Relaxed crystal structures

LiScSi (Pnma), relaxed in r2SCAN:
{"group": "Pnma", "cell": {"a": 6.597, "b": 4.132, "c": 7.445}, "sites": [["Sc", "4c", 0.0108, 0.25, 0.7093], ["Li", "4c", 0.1663, 0.25, 0.0725], ["Si", "4c", 0.2588, 0.25, 0.4015]]}
